Crystal record: Sc8Li3Mg (Cm)

Sc8Li3Mg was built from Sc2Zn (Cmcm; itself a constructed crystal) by replacing Zn by Mg, then replacing 75% of the Mg by Li in an ordered pattern.

How was it computed?
The geometry is from r2SCAN (500 eV cutoff) under symmetry constraints. Values from PBEsol and the machine-learned potential SevenNet-l3i5 follow a separate relaxation.

Computing times, on virtual CPUs of a shared AMD EPYC server
Method | k-points | One run
r2SCAN | 6×6×4 | 2.2 min on 1 CPU
PBEsol | 6×6×4 | 81 s on 1 CPU
r2SCAN+D3(BJ) | 6×6×4 | 1.8 min on 1 CPU
SevenNet-l3i5 | n/a | under 1 s on 1 CPU
One run is the wall time to compute the 12-atom cell from scratch, at fixed geometry with those k-points, plus any analysis of its bands, orbitals and charges, which differs between methods.

The density of states is a broadened average over interpolated bands, and can be 20% or more from the value at the Fermi level itself.

Where are the atoms?
{"space_group": "Cm (No. 8)", "abc_angstrom": [6.736, 10.291, 8.155], "angles": [90, 101.87, 90], "sites": [["Sc", "4b", 0.1741, 0.2501, 0.1952], ["Sc", "2a", 0.5758, 0, 0.8049], ["Sc", "2a", 0.0756, 0, 0.8036], ["Sc", "4b", 0.0124, 0.2495, 0.5492], ["Sc", "2a", 0.7369, 0, 0.4524], ["Sc", "2a", 0.2393, 0, 0.4522], ["Li", "4b", 0.3412, 0.2527, 0.8656], ["Li", "2a", 0.4091, 0, 0.1367], ["Mg", "2a", 0.908, 0, 0.1302]]}

What does the calculation predict?
Formation energy (eV/atom): r2SCAN gives 0.092, PBEsol gives 0.094, SevenNet-l3i5 gives 0.101
Volume per atom (Å³): r2SCAN gives 23.05, PBEsol gives 22.18, SevenNet-l3i5 gives 23.35
Density of states within 0.4 eV of E_F (states/eV per atom): r2SCAN gives 1.27, PBEsol gives 1.33

It has no band gap in r2SCAN, and the states at the Fermi level are mainly Sc d.

What is known of its stability?
At 0 K, r2SCAN finds no imaginary vibration at the zone centre, though PBEsol finds it unstable against strain. In r2SCAN it is unstable against its elements.